Relaxed structures: Fm-3m Pt(100) on Pnnm PtGe2(101)

5 cells of Pt(100) on 1 of PtGe2(101), with [031] along [010]; the film is strained by +3.9% and −0.1% in the plane and −3.0% along its normal. The learned potential PET-MAD placed the film on the substrate, for up to three pairs of terminations. DFT then relaxed up to 6 Å on each side of the interface, with the rest of the substrate held and the rest of the film rigid, and the same atoms of each slab alone.

The strained slab of Fm-3m Pt(100) alone (Pt30), relaxed in r2SCAN+rVV10:
30
Lattice="6.2158 0 0 0 6.4652 0 0 0 23.04" pbc="T T F"
Pt 1.36 0.818 6.812
Pt 3.846 2.111 6.812
Pt 0.117 3.404 6.812
Pt 2.603 4.697 6.812
Pt 5.089 5.99 6.812
Pt 3.224 0.169 8.666
Pt 5.71 1.462 8.666
Pt 1.981 2.756 8.666
Pt 4.467 4.049 8.666
Pt 0.738 5.342 8.666
Pt 1.357 0.816 10.568
Pt 3.844 2.109 10.568
Pt 0.114 3.402 10.568
Pt 2.601 4.695 10.568
Pt 5.087 5.988 10.568
Pt 3.223 0.17 12.471
Pt 5.71 1.463 12.471
Pt 1.98 2.756 12.471
Pt 4.466 4.049 12.471
Pt 0.737 5.342 12.471
Pt 1.36 0.815 14.374
Pt 3.846 2.108 14.374
Pt 0.117 3.401 14.374
Pt 2.603 4.694 14.374
Pt 5.089 5.987 14.374
Pt 3.224 0.169 16.228
Pt 5.71 1.462 16.228
Pt 1.981 2.755 16.228
Pt 4.467 4.048 16.228
Pt 0.738 5.341 16.228
